Sr3Y2MoO9 (P-3m1)

Sr3Y2MoO9 was built from Ba3Y2MoO9 (P-3m1; itself a constructed crystal) by replacing Ba by Sr.

Method
The geometry is from HSE06 (VASP, 520 eV cutoff) under symmetry constraints. Single-point runs followed with G0W0@r2SCAN (VASP). Values from r2SCAN (VASP) follow a separate relaxation.

Computing times, on virtual CPUs of a shared Intel Xeon server
Method | k-points | One run
HSE06 (VASP) | 3×3×2 | 8.6 min on 16 CPUs
r2SCAN (VASP) | 5×5×4 | 4.3 min on 2 CPUs
r2SCAN-L (VASP) | 5×5×4 | 5.6 min on 1 CPU
revTPSS (VASP) | 5×5×4 | 11 min on 1 CPU
B1WC (VASP) | 3×3×2 | 4.3 min on 16 CPUs
G0W0@r2SCAN (VASP) | 3×3×2 | 17 min on 16 CPUs
evGW0@r2SCAN (VASP) | 2×2×2 | 7.3 min on 16 CPUs
One run is the wall time to compute the 15-atom cell from scratch, at fixed geometry with those k-points, plus any analysis of its bands, orbitals and charges, which differs between methods. Semilocal runs correct the energies, forces and stresses of HSE06 (VASP) for a coarse k-mesh, and a single run's time leaves them out.

A machine-learned potential finds that this structure, once disturbed, distorts and gains at least 55 meV per atom. The G0W0@r2SCAN gap is rough, as its basis and k-mesh aren't fully converged. The HSE06 k-mesh is coarse, which can put its gap about 0.05 eV off.

Properties
Property | HSE06 | G0W0@r2SCAN | r2SCAN
Band gap (eV) | 3.18 | 3.55 | 2.13
Formation energy (eV/atom) | −2.959 | n/a | −3.152
Volume per atom (Å³) | 14.79 | n/a | 14.92
Harmonic-mean electron mass (m_e) | n/a | n/a | 0.898
Harmonic-mean hole mass (m_e) | n/a | n/a | 1.34

In HSE06 the gap is indirect; the valence edge is mainly O p; the conduction edge is mainly Mo d. The self-consistent evGW0@r2SCAN in the program VASP gives a band gap of 3.82 eV.

Stability
At 0 K, the machine-learned potential PET-OMat-S finds it unstable, with imaginary vibration at the zone centre (down to 148i cm⁻¹).

Structure
The crystal is trigonal, P-3m1 (No. 164), with a = 5.962 Å, c = 7.208 Å. Its sites are O 3e (0, 1/2, 0), 6i (0.3001, 0.1500, 0.347); Y 2d (2/3, 1/3, 0.180); Mo 1b (0, 0, 1/2); Sr 1a (0, 0, 0), 2d (1/3, 2/3, 0.286). Y has 6 O at 2.16 to 2.24 Å; Mo has 6 O at 1.90 Å.